Relaxed crystal structures

IrN2 (P21/c), relaxed in r2SCAN:
{"group": "P2_1/c", "cell": {"a": 4.837, "b": 4.897, "c": 4.877, "beta": 108.05}, "sites": [["Ir", "4e", 0.2328, 0.0004, 0.2204], ["N", "4e", 0.185, 0.0978, 0.8], ["N", "4e", 0.3249, 0.587, 0.1586]]}

CrIr7N16 (P1), relaxed in r2SCAN:
{"group": "P1", "cell": {"a": 6.872, "b": 5.668, "c": 6.882, "alpha": 114.08, "beta": 89.47, "gamma": 65.89}, "sites": [["Cr", "1a", 0.4939, 0.7747, 0.5082], ["Ir", "1a", 0.0073, 0.2218, 0.9933], ["Ir", "1a", 0.0031, 0.7213, 0.4959], ["Ir", "1a", 0.4946, 0.2778, 0.0062], ["Ir", "1a", 0.9936, 0.7765, 0.0064], ["Ir", "1a", 0.5063, 0.2285, 0.4933], ["Ir", "1a", 0.5052, 0.7206, 0.996], ["Ir", "1a", 0.9965, 0.2759, 0.5043], ["N", "1a", 0.7606, 0.2002, 0.1461], ["N", "1a", 0.7359, 0.804, 0.3573], ["N", "1a", 0.1441, 0.3, 0.2584], ["N", "1a", 0.3552, 0.6969, 0.2441], ["N", "1a", 0.1247, 0.8369, 0.2885], ["N", "1a", 0.376, 0.161, 0.2118], ["N", "1a", 0.284, 0.6644, 0.6273], ["N", "1a", 0.2164, 0.332, 0.8704], ["N", "1a", 0.2657, 0.1932, 0.6415], ["N", "1a", 0.2404, 0.7994, 0.8536], ["N", "1a", 0.644, 0.3013, 0.7586], ["N", "1a", 0.8546, 0.6983, 0.7424], ["N", "1a", 0.624, 0.836, 0.7891], ["N", "1a", 0.8759, 0.1599, 0.7116], ["N", "1a", 0.7852, 0.6623, 0.1293], ["N", "1a", 0.7178, 0.3362, 0.3717]]}

Ir7TcN16 (P1), relaxed in r2SCAN:
{"group": "P1", "cell": {"a": 6.892, "b": 5.712, "c": 6.905, "alpha": 114.21, "beta": 89.41, "gamma": 65.86}, "sites": [["Tc", "1a", 0.4992, 0.7874, 0.5091], ["Ir", "1a", 0.0073, 0.2204, 0.9932], ["Ir", "1a", 0.0048, 0.7207, 0.4936], ["Ir", "1a", 0.4935, 0.2804, 0.0076], ["Ir", "1a", 0.9947, 0.7795, 0.0051], ["Ir", "1a", 0.5061, 0.2239, 0.4936], ["Ir", "1a", 0.5075, 0.7203, 0.9938], ["Ir", "1a", 0.9949, 0.2783, 0.5054], ["N", "1a", 0.7607, 0.1987, 0.1434], ["N", "1a", 0.7408, 0.7992, 0.3507], ["N", "1a", 0.1435, 0.3002, 0.2584], ["N", "1a", 0.3545, 0.6978, 0.2417], ["N", "1a", 0.1233, 0.8396, 0.2885], ["N", "1a", 0.3762, 0.1606, 0.2113], ["N", "1a", 0.2875, 0.6596, 0.6242], ["N", "1a", 0.2095, 0.3426, 0.8769], ["N", "1a", 0.2596, 0.2012, 0.6447], ["N", "1a", 0.2413, 0.8002, 0.8545], ["N", "1a", 0.6446, 0.3014, 0.7586], ["N", "1a", 0.8587, 0.698, 0.742], ["N", "1a", 0.627, 0.8374, 0.7919], ["N", "1a", 0.8766, 0.1589, 0.7104], ["N", "1a", 0.7923, 0.6574, 0.1206], ["N", "1a", 0.7132, 0.3373, 0.3726]]}

Ir7VN16 (P1), relaxed in r2SCAN:
{"group": "P1", "cell": {"a": 6.883, "b": 5.666, "c": 6.887, "alpha": 114.06, "beta": 89.59, "gamma": 65.98}, "sites": [["V", "1a", 0.4993, 0.7873, 0.5091], ["Ir", "1a", 0.0075, 0.2216, 0.9928], ["Ir", "1a", 0.0029, 0.7219, 0.4961], ["Ir", "1a", 0.4934, 0.2787, 0.0071], ["Ir", "1a", 0.9936, 0.7765, 0.006], ["Ir", "1a", 0.506, 0.2314, 0.4934], ["Ir", "1a", 0.5062, 0.7209, 0.9962], ["Ir", "1a", 0.9969, 0.2755, 0.5036], ["N", "1a", 0.7611, 0.1996, 0.1461], ["N", "1a", 0.7363, 0.8003, 0.3537], ["N", "1a", 0.144, 0.3001, 0.2584], ["N", "1a", 0.3543, 0.6933, 0.2455], ["N", "1a", 0.1247, 0.8354, 0.288], ["N", "1a", 0.3754, 0.1621, 0.2126], ["N", "1a", 0.2825, 0.6653, 0.6276], ["N", "1a", 0.2142, 0.3355, 0.8719], ["N", "1a", 0.2643, 0.1932, 0.6433], ["N", "1a", 0.2403, 0.8, 0.8526], ["N", "1a", 0.6445, 0.3022, 0.7589], ["N", "1a", 0.8559, 0.6956, 0.7419], ["N", "1a", 0.6253, 0.8308, 0.7877], ["N", "1a", 0.8754, 0.1603, 0.7119], ["N", "1a", 0.7878, 0.6615, 0.1266], ["N", "1a", 0.7196, 0.3351, 0.3698]]}

Ir7VN16 (P1), relaxed in r2SCANh:
{"group": "P1", "cell": {"a": 6.861, "b": 5.652, "c": 6.863, "alpha": 114.08, "beta": 89.51, "gamma": 65.95}, "sites": [["V", "1a", 0.4992, 0.7872, 0.5079], ["Ir", "1a", 0.0073, 0.221, 0.9928], ["Ir", "1a", 0.0028, 0.7218, 0.496], ["Ir", "1a", 0.4933, 0.2792, 0.0069], ["Ir", "1a", 0.9936, 0.7772, 0.0059], ["Ir", "1a", 0.5058, 0.2318, 0.4934], ["Ir", "1a", 0.506, 0.7205, 0.9964], ["Ir", "1a", 0.9969, 0.2763, 0.5036], ["N", "1a", 0.761, 0.1998, 0.146], ["N", "1a", 0.7365, 0.8003, 0.3538], ["N", "1a", 0.1441, 0.3002, 0.2587], ["N", "1a", 0.3539, 0.6934, 0.2449], ["N", "1a", 0.1241, 0.8365, 0.2885], ["N", "1a", 0.3755, 0.1618, 0.212], ["N", "1a", 0.2826, 0.6646, 0.6279], ["N", "1a", 0.2133, 0.3369, 0.8722], ["N", "1a", 0.264, 0.1934, 0.6434], ["N", "1a", 0.2402, 0.8, 0.8526], ["N", "1a", 0.6444, 0.3024, 0.7592], ["N", "1a", 0.8555, 0.6961, 0.7414], ["N", "1a", 0.6246, 0.8322, 0.7883], ["N", "1a", 0.8754, 0.1601, 0.7114], ["N", "1a", 0.7884, 0.6605, 0.1263], ["N", "1a", 0.7197, 0.3355, 0.3696]]}

Ir7MoN16 (P1), relaxed in r2SCAN:
{"group": "P1", "cell": {"a": 6.9, "b": 5.72, "c": 6.921, "alpha": 114.37, "beta": 89.56, "gamma": 66.01}, "sites": [["Mo", "1a", 0.5038, 0.7954, 0.5128], ["Ir", "1a", 0.0077, 0.2204, 0.9923], ["Ir", "1a", 0.0038, 0.7213, 0.4939], ["Ir", "1a", 0.4925, 0.2798, 0.0073], ["Ir", "1a", 0.9955, 0.7788, 0.0046], ["Ir", "1a", 0.5057, 0.2289, 0.4926], ["Ir", "1a", 0.5086, 0.7201, 0.9947], ["Ir", "1a", 0.9956, 0.2772, 0.5043], ["N", "1a", 0.7617, 0.1968, 0.1427], ["N", "1a", 0.7414, 0.7991, 0.3465], ["N", "1a", 0.1436, 0.3, 0.2582], ["N", "1a", 0.3539, 0.6928, 0.2434], ["N", "1a", 0.1238, 0.8366, 0.2879], ["N", "1a", 0.3753, 0.1623, 0.2118], ["N", "1a", 0.2849, 0.6619, 0.625], ["N", "1a", 0.2085, 0.3446, 0.8771], ["N", "1a", 0.2584, 0.2029, 0.6453], ["N", "1a", 0.2409, 0.8007, 0.8535], ["N", "1a", 0.6452, 0.3023, 0.7588], ["N", "1a", 0.8605, 0.6938, 0.742], ["N", "1a", 0.6292, 0.8289, 0.7924], ["N", "1a", 0.8761, 0.1593, 0.7104], ["N", "1a", 0.7941, 0.6568, 0.1188], ["N", "1a", 0.7164, 0.3352, 0.3693]]}

Ir7WN16 (P1), relaxed in r2SCAN:
{"group": "P1", "cell": {"a": 6.903, "b": 5.725, "c": 6.917, "alpha": 114.37, "beta": 89.57, "gamma": 65.98}, "sites": [["W", "1a", 0.5039, 0.7959, 0.5126], ["Ir", "1a", 0.0077, 0.2204, 0.9928], ["Ir", "1a", 0.0047, 0.7211, 0.4937], ["Ir", "1a", 0.4923, 0.2807, 0.0078], ["Ir", "1a", 0.9954, 0.7795, 0.0046], ["Ir", "1a", 0.506, 0.2287, 0.493], ["Ir", "1a", 0.5086, 0.7203, 0.9955], ["Ir", "1a", 0.9959, 0.2776, 0.5044], ["N", "1a", 0.7616, 0.197, 0.1418], ["N", "1a", 0.7417, 0.7976, 0.347], ["N", "1a", 0.1436, 0.3001, 0.2583], ["N", "1a", 0.3553, 0.6925, 0.2445], ["N", "1a", 0.1232, 0.8376, 0.2886], ["N", "1a", 0.376, 0.1617, 0.2112], ["N", "1a", 0.2874, 0.6629, 0.6245], ["N", "1a", 0.2071, 0.3468, 0.8791], ["N", "1a", 0.2586, 0.2011, 0.645], ["N", "1a", 0.2409, 0.8019, 0.8555], ["N", "1a", 0.6456, 0.3024, 0.7592], ["N", "1a", 0.8618, 0.693, 0.7414], ["N", "1a", 0.6283, 0.8279, 0.7898], ["N", "1a", 0.8764, 0.1592, 0.7107], ["N", "1a", 0.7955, 0.656, 0.1176], ["N", "1a", 0.7146, 0.3389, 0.3705]]}

Ir7MoN16 (P1), relaxed in HSEsol:
{"group": "P1", "cell": {"a": 6.775, "b": 5.658, "c": 6.872, "alpha": 114.52, "beta": 89.45, "gamma": 66.15}, "sites": [["Mo", "1a", 0.5139, 0.7915, 0.5158], ["Ir", "1a", 0.0086, 0.2198, 0.9911], ["Ir", "1a", -0.0001, 0.7217, 0.4948], ["Ir", "1a", 0.4932, 0.2827, 0.0085], ["Ir", "1a", 0.9972, 0.7796, 0.0039], ["Ir", "1a", 0.5054, 0.2315, 0.492], ["Ir", "1a", 0.5075, 0.7204, 0.9948], ["Ir", "1a", 0.9969, 0.2762, 0.5043], ["N", "1a", 0.7633, 0.1981, 0.1425], ["N", "1a", 0.7353, 0.7996, 0.3399], ["N", "1a", 0.143, 0.2997, 0.2588], ["N", "1a", 0.3553, 0.6963, 0.2445], ["N", "1a", 0.1234, 0.839, 0.2896], ["N", "1a", 0.3759, 0.1636, 0.2116], ["N", "1a", 0.2846, 0.6627, 0.6208], ["N", "1a", 0.2096, 0.3465, 0.8772], ["N", "1a", 0.2625, 0.2, 0.6456], ["N", "1a", 0.2407, 0.803, 0.8512], ["N", "1a", 0.6438, 0.3038, 0.7594], ["N", "1a", 0.8605, 0.6949, 0.7434], ["N", "1a", 0.6279, 0.8357, 0.7998], ["N", "1a", 0.8766, 0.1587, 0.7095], ["N", "1a", 0.7949, 0.6554, 0.1149], ["N", "1a", 0.7185, 0.3365, 0.3694]]}

TiIr7N16 (P1), relaxed in r2SCAN:
{"group": "P1", "cell": {"a": 6.881, "b": 5.696, "c": 6.929, "alpha": 114.26, "beta": 89.58, "gamma": 65.89}, "sites": [["Ti", "1a", 0.5082, 0.7812, 0.5205], ["Ir", "1a", 0.0077, 0.2216, 0.9923], ["Ir", "1a", 0.0006, 0.7239, 0.497], ["Ir", "1a", 0.4934, 0.2796, 0.0069], ["Ir", "1a", 0.9948, 0.7768, 0.006], ["Ir", "1a", 0.5051, 0.237, 0.4928], ["Ir", "1a", 0.506, 0.7204, 0.9974], ["Ir", "1a", 0.9974, 0.2756, 0.5029], ["N", "1a", 0.7625, 0.1981, 0.1432], ["N", "1a", 0.7335, 0.8016, 0.3506], ["N", "1a", 0.143, 0.3011, 0.2582], ["N", "1a", 0.3545, 0.6947, 0.2444], ["N", "1a", 0.1242, 0.8362, 0.2883], ["N", "1a", 0.3752, 0.1641, 0.2123], ["N", "1a", 0.2791, 0.666, 0.6288], ["N", "1a", 0.2141, 0.3343, 0.8703], ["N", "1a", 0.2647, 0.1952, 0.6409], ["N", "1a", 0.2394, 0.8001, 0.8532], ["N", "1a", 0.6437, 0.3038, 0.7587], ["N", "1a", 0.8593, 0.6964, 0.7445], ["N", "1a", 0.6288, 0.8328, 0.7975], ["N", "1a", 0.8756, 0.1611, 0.7111], ["N", "1a", 0.7889, 0.6616, 0.1249], ["N", "1a", 0.7207, 0.3306, 0.3654]]}

MnIr7N16 (P1), relaxed in r2SCAN:
{"group": "P1", "cell": {"a": 6.862, "b": 5.703, "c": 6.871, "alpha": 114.29, "beta": 89.48, "gamma": 65.71}, "sites": [["Mn", "1a", 0.4958, 0.7745, 0.5076], ["Ir", "1a", 0.0071, 0.2204, 0.9932], ["Ir", "1a", 0.003, 0.7212, 0.4952], ["Ir", "1a", 0.494, 0.279, 0.0067], ["Ir", "1a", 0.9936, 0.778, 0.006], ["Ir", "1a", 0.5062, 0.2297, 0.4937], ["Ir", "1a", 0.5056, 0.7211, 0.996], ["Ir", "1a", 0.9969, 0.2762, 0.5048], ["N", "1a", 0.7602, 0.203, 0.1457], ["N", "1a", 0.7345, 0.8044, 0.3578], ["N", "1a", 0.1435, 0.2998, 0.2582], ["N", "1a", 0.3566, 0.6966, 0.2441], ["N", "1a", 0.1247, 0.8383, 0.2906], ["N", "1a", 0.3768, 0.1606, 0.2109], ["N", "1a", 0.287, 0.6621, 0.6249], ["N", "1a", 0.2143, 0.3337, 0.8715], ["N", "1a", 0.2667, 0.1944, 0.6403], ["N", "1a", 0.241, 0.8009, 0.8538], ["N", "1a", 0.6437, 0.3017, 0.7583], ["N", "1a", 0.8546, 0.6984, 0.7411], ["N", "1a", 0.6225, 0.8369, 0.789], ["N", "1a", 0.8764, 0.159, 0.7107], ["N", "1a", 0.7875, 0.6599, 0.1272], ["N", "1a", 0.7152, 0.3395, 0.3735]]}
